Relaxed surfaces of NaTa3N5 (Cmcm)

Miller indices refer to the conventional cell with roughly a = 4.0 Å, b = 10.3 Å, c = 10.4 Å. A slab's termination, or an adsorbate's site, needn't be the most stable one. Unless it was free, the lattice is the bulk crystal's, which may come from another functional.

A (010) slab (20 N, 4 Na and 12 Ta atoms), relaxed in r2SCAN:
36
Lattice="4.0033 0 0 0 10.3647 0 0 0 25.2226" pbc="T T F"
Na 0.002 7.771 7.139
N 2.004 6.297 8.056
N 2.004 9.25 8.056
Ta 2.004 0.379 9.238
Ta 2.004 4.803 9.238
N 0.002 0.764 9.375
N 0.002 4.418 9.375
Ta 2.004 7.773 9.369
N 2.004 2.591 9.94
N 0.002 7.774 10.027
Ta 0.002 2.591 10.457
N 2.004 6.059 10.851
N 2.004 9.487 10.852
Ta 0.002 5.727 11.181
Ta 0.002 9.819 11.18
N 0.002 1.259 12.084
N 0.002 3.924 12.084
Na 2.004 7.773 12.546
Na 2.004 2.592 12.649
N 0.002 6.441 13.111
N 0.002 9.107 13.111
Ta 0.002 0.546 14.015
Ta 0.002 4.638 14.014
N 2.004 0.878 14.343
N 2.004 4.306 14.344
Ta 0.002 7.775 14.739
N 0.002 2.592 15.168
N 2.004 7.774 15.255
Ta 2.004 2.592 15.826
N 0.002 5.947 15.82
N 0.002 9.601 15.82
Ta 2.004 5.562 15.957
Ta 2.004 9.986 15.957
N 2.004 1.116 17.139
N 2.004 4.069 17.139
Na 0.002 2.594 18.056

A (100) slab (60 N, 12 Na and 36 Ta atoms), relaxed in r2SCAN:
108
Lattice="10.1991 0 0 0 10.3647 0 0 0 24.9082" pbc="T T F"
Na 5.205 2.591 7.016
Na 4.994 7.773 7.016
N 3.099 0.854 7.413
N 0.433 1.23 7.414
N 0.433 3.952 7.414
N 3.099 4.329 7.413
N 7.101 6.036 7.413
N 9.766 6.412 7.414
N 9.766 9.135 7.414
N 7.101 9.511 7.413
N 7.88 2.591 7.455
N 2.319 7.773 7.455
Ta 8.768 0.585 7.595
Ta 2.033 2.591 7.633
Ta 8.768 4.598 7.595
Ta 1.431 5.767 7.595
Ta 8.166 7.773 7.633
Ta 1.431 9.78 7.595
N 5.57 1.271 9.321
N 5.57 3.911 9.321
N 4.63 6.453 9.321
N 4.63 9.094 9.321
Ta 3.693 0.527 9.362
Ta 7.14 2.591 9.36
Ta 3.693 4.655 9.362
Ta 6.506 5.709 9.362
Ta 3.059 7.773 9.36
Ta 6.506 9.838 9.362
N 8.425 0.741 9.468
N 2.385 2.591 9.488
N 8.425 4.441 9.468
N 1.774 5.923 9.468
N 7.814 7.773 9.488
N 1.774 9.624 9.468
Na 10.109 2.591 9.558
Na 0.09 7.773 9.558
N 3.273 0.836 11.405
Na 5.047 2.591 11.382
N 7.628 2.591 11.385
N 3.273 4.347 11.405
N 6.926 6.018 11.405
N 2.571 7.773 11.385
Na 5.152 7.773 11.382
N 6.926 9.529 11.405
Ta 8.764 0.458 11.511
N 0.456 1.26 11.531
N 0.456 3.923 11.531
Ta 8.764 4.724 11.511
Ta 1.435 5.641 11.511
N 9.743 6.442 11.531
N 9.743 9.105 11.531
Ta 1.435 9.906 11.511
Ta 2.059 2.591 11.552
Ta 8.14 7.773 11.552
Ta 3.664 0.458 13.397
N 5.556 1.26 13.378
Ta 7.159 2.591 13.356
N 5.556 3.923 13.378
Ta 3.664 4.724 13.397
Ta 6.535 5.641 13.397
N 4.643 6.442 13.378
Ta 3.04 7.773 13.356
N 4.643 9.105 13.378
Ta 6.535 9.906 13.397
N 8.373 0.836 13.504
N 2.529 2.591 13.523
Na 10.147 2.591 13.526
N 8.373 4.347 13.504
N 1.826 6.018 13.504
Na 0.052 7.773 13.526
N 7.671 7.773 13.523
N 1.826 9.529 13.504
N 3.325 0.741 15.44
Na 5.01 2.591 15.35
N 7.485 2.591 15.42
N 3.325 4.441 15.44
N 6.874 5.923 15.44
N 2.714 7.773 15.42
Na 5.189 7.773 15.35
N 6.874 9.624 15.44
Ta 8.792 0.527 15.546
Ta 2.04 2.591 15.548
Ta 8.792 4.655 15.546
Ta 1.407 5.709 15.546
Ta 8.159 7.773 15.548
Ta 1.407 9.838 15.546
N 0.47 1.271 15.587
N 0.47 3.911 15.587
N 9.729 6.453 15.587
N 9.729 9.094 15.587
Ta 3.668 0.585 17.313
Ta 7.132 2.591 17.275
Ta 3.668 4.598 17.313
Ta 6.531 5.767 17.313
Ta 3.067 7.773 17.275
Ta 6.531 9.78 17.313
N 8.198 0.854 17.495
N 5.532 1.23 17.495
N 2.781 2.591 17.453
N 5.532 3.952 17.495
N 8.198 4.329 17.495
N 2.001 6.036 17.495
N 4.667 6.412 17.495
N 7.418 7.773 17.453
N 4.667 9.135 17.495
N 2.001 9.511 17.495
Na 0.105 2.591 17.892
Na 10.094 7.773 17.892

A (110) slab (30 N, 6 Na and 18 Ta atoms), relaxed in r2SCAN:
54
Lattice="5.4783 0 0 0 10.3647 0 0 0 26.0344" pbc="T T F"
Na 4.903 7.773 7.23
N 1.166 6.031 8.129
N 1.166 9.516 8.129
N 1.983 2.591 8.499
Ta 2.04 7.773 8.723
Ta 2.56 0.604 8.862
Ta 2.56 4.578 8.862
N 3.664 6.44 8.991
N 3.664 9.107 8.991
N 4.482 1.228 9.435
N 4.482 3.954 9.435
Ta 5.326 5.737 9.739
Ta 5.326 9.81 9.739
Ta 0.399 2.591 9.906
N 1.017 7.773 10.318
N 1.624 0.713 10.504
N 1.624 4.469 10.504
Na 3.197 2.591 11.103
Na 3.327 7.773 11.252
N 4.993 6.031 11.797
N 4.993 9.516 11.797
N 0.168 2.591 11.962
Ta 0.592 7.773 12.397
Ta 1.204 0.456 12.506
Ta 1.204 4.727 12.506
N 2.11 6.442 12.909
N 2.11 9.105 12.909
N 2.996 1.259 13.125
N 2.996 3.923 13.125
Ta 3.902 5.638 13.529
Ta 3.902 9.909 13.529
Ta 4.514 2.591 13.637
N 4.938 7.773 14.072
N 0.113 0.849 14.237
N 0.113 4.334 14.237
Na 1.779 2.591 14.783
Na 1.909 7.773 14.931
N 3.482 5.896 15.53
N 3.482 9.651 15.53
N 4.088 2.591 15.717
Ta 4.707 7.773 16.129
Ta 5.258 0.555 16.296
Ta 5.258 4.628 16.296
N 0.624 6.411 16.6
N 0.624 9.136 16.6
N 1.442 1.258 17.044
N 1.442 3.924 17.044
Ta 2.546 5.786 17.173
Ta 2.546 9.761 17.173
Ta 3.066 2.591 17.311
N 3.122 7.773 17.535
N 3.94 0.849 17.906
N 3.94 4.333 17.906
Na 0.203 2.591 18.805

A (001) slab (20 N, 4 Na and 12 Ta atoms), relaxed in r2SCAN:
36
Lattice="4.0033 0 0 0 10.1991 0 0 0 25.2647" pbc="T T F"
N 2.002 2.416 7.451
Na 0 5.622 7.661
Ta 0 1.982 7.776
N 0 0.28 8.623
N 2.002 5.534 8.739
N 0 3.312 9.233
Ta 2.002 3.734 9.446
N 2.002 8.344 9.468
Ta 0 8.853 9.704
Ta 2.002 6.55 10.407
Ta 0 1.337 10.516
N 2.002 1.825 10.753
N 0 6.91 10.849
N 2.002 4.574 11.21
N 0 9.719 11.453
Na 0 5.107 12.523
N 0 2.493 12.567
Ta 2.002 2.97 12.553
Na 2.002 0.007 12.741
N 2.002 7.593 12.698
Ta 0 8.069 12.712
N 2.002 4.619 13.812
N 0 9.673 14.054
N 2.002 1.81 14.416
N 0 6.925 14.512
Ta 2.002 6.437 14.748
Ta 0 1.45 14.857
Ta 2.002 3.754 15.56
N 0 3.244 15.797
Ta 0 8.834 15.818
N 2.002 8.412 16.031
N 0 0.435 16.525
N 2.002 5.379 16.641
Ta 2.002 7.081 17.489
Na 2.002 0.522 17.603
N 0 7.516 17.813

A (043) slab (50 N, 10 Na and 30 Ta atoms), relaxed in r2SCAN:
90
Lattice="4.0033 0 0 2.0016 25.7634 0 0 0 24.3281" pbc="T T F"
Na 4.003 18.99 7.21
N 2.002 6.579 7.588
N 4.003 21.72 7.634
N 4.003 11.841 7.67
Na 4.003 0.867 7.914
Ta 2.002 21.989 7.927
Ta 4.003 6.924 8.013
N 4.003 15.684 7.981
N 2.002 18.106 8.05
N 2.002 2.46 8.117
N 4.003 4.719 8.135
N 2.002 23.986 8.116
Ta 2.002 4.379 8.197
N 4.003 8.875 8.29
Ta 4.003 13.57 8.402
Ta 2.002 16.172 8.431
N 2.002 13.966 8.799
Ta 4.003 23.897 8.756
Ta 4.003 10.589 9.121
Na 2.002 8.202 9.537
N 2.002 0.054 9.666
N 2.002 20.924 9.67
N 2.002 10.752 9.9
Ta 2.002 18.73 9.888
Ta 2.002 1.983 10.047
N 4.003 6.771 9.998
Ta 4.003 21.375 9.958
N 2.002 4.299 10.218
N 4.003 19.095 10.22
Ta 4.003 4.679 10.327
N 4.003 12.846 10.263
N 2.002 16.679 10.287
N 4.003 2.454 10.561
Ta 2.002 12.886 10.701
Na 4.003 15.375 10.729
N 4.003 23.262 10.674
N 4.003 9.664 11.506
Ta 4.003 25.041 11.537
Na 2.002 22.583 11.777
Ta 4.003 7.314 11.928
Ta 2.002 9.954 11.869
N 2.002 14.551 11.851
N 2.002 7.86 12.138
N 4.003 21.123 12.099
N 2.002 25.112 12.084
N 2.002 1.397 12.244
N 4.003 5.385 12.229
N 2.002 18.648 12.19
Ta 4.003 19.195 12.401
N 2.002 11.958 12.477
Ta 2.002 16.554 12.459
Na 2.002 3.926 12.552
Ta 4.003 1.467 12.791
N 4.003 16.845 12.822
Na 4.003 11.133 13.599
Ta 2.002 13.623 13.627
N 4.003 3.247 13.654
N 4.003 24.055 13.767
N 2.002 9.829 14.041
Ta 4.003 21.83 14.001
N 4.003 7.413 14.108
N 4.003 13.663 14.065
N 2.002 22.209 14.11
N 4.003 19.738 14.33
Ta 2.002 24.526 14.281
Ta 4.003 5.134 14.37
Ta 2.002 7.779 14.44
N 2.002 15.757 14.428
N 4.003 0.691 14.662
N 2.002 5.584 14.659
Na 2.002 18.306 14.791
Ta 4.003 15.919 15.207
N 2.002 12.542 15.529
Ta 4.003 2.612 15.572
Ta 2.002 10.336 15.897
Ta 4.003 12.938 15.926
N 4.003 17.633 16.038
Ta 2.002 22.129 16.131
N 2.002 2.522 16.212
N 4.003 21.79 16.193
N 2.002 24.048 16.211
N 2.002 8.402 16.278
N 4.003 10.824 16.348
Ta 4.003 19.584 16.315
Ta 2.002 4.519 16.401
Na 4.003 25.642 16.414
N 4.003 4.789 16.695
N 4.003 14.667 16.658
N 2.002 19.929 16.74
Na 4.003 7.518 17.118

A (023) slab (40 N, 8 Na and 24 Ta atoms), relaxed in r2SCAN:
72
Lattice="4.0033 0 0 2.0016 18.479 0 0 0 26.0747" pbc="T T F"
N 4.003 2.899 7.523
Na 2.002 15.166 7.798
N 4.003 6.202 8.186
N 2.002 8.69 8.192
N 2.002 0.603 8.365
N 2.002 12.758 8.423
Ta 4.003 1.276 8.515
Ta 2.002 6.742 8.478
Ta 2.002 10.537 8.819
Ta 4.003 4.186 8.89
N 4.003 10.88 8.853
Ta 4.003 13.076 8.986
N 4.003 15.149 9.045
N 2.002 4.614 9.293
Ta 4.003 17.239 9.276
N 2.002 17.511 9.421
Na 4.003 8.305 9.616
N 4.003 2.352 10.093
N 2.002 7.126 10.389
N 2.002 10.386 10.869
N 4.003 12.887 10.947
Na 2.002 1.171 10.964
Ta 4.003 10.885 11.041
Ta 4.003 14.952 11.161
N 4.003 4.838 11.279
Ta 2.002 5.28 11.279
N 4.003 17.238 11.308
N 2.002 15.056 11.77
Ta 2.002 17.251 11.824
N 4.003 8.823 11.97
Ta 4.003 2.904 12.108
Ta 2.002 8.267 12.126
N 4.003 0.843 12.296
Na 2.002 12.617 12.283
N 2.002 3.314 12.376
N 2.002 6.511 12.949
N 4.003 11.415 13.126
N 4.003 14.612 13.699
Na 4.003 5.309 13.792
N 2.002 17.084 13.778
Ta 4.003 9.66 13.948
Ta 2.002 15.022 13.967
N 2.002 9.104 14.105
Ta 4.003 0.675 14.251
N 4.003 2.87 14.305
N 2.002 0.689 14.767
Ta 4.003 12.647 14.796
N 2.002 13.089 14.795
Ta 2.002 2.974 14.914
Ta 2.002 7.041 15.034
N 2.002 5.039 15.127
Na 4.003 16.755 15.11
N 4.003 7.54 15.206
N 4.003 10.8 15.686
N 2.002 15.574 15.982
Na 2.002 9.621 16.458
N 4.003 0.416 16.654
Ta 2.002 0.687 16.799
N 4.003 13.312 16.782
N 2.002 2.777 17.03
Ta 2.002 4.85 17.089
N 2.002 7.046 17.222
Ta 2.002 13.74 17.184
Ta 4.003 7.389 17.256
Ta 4.003 11.184 17.596
Ta 2.002 16.651 17.559
N 4.003 5.168 17.652
N 4.003 17.323 17.71
N 4.003 9.237 17.882
N 2.002 11.724 17.889
Na 4.003 2.76 18.277
N 2.002 15.027 18.551
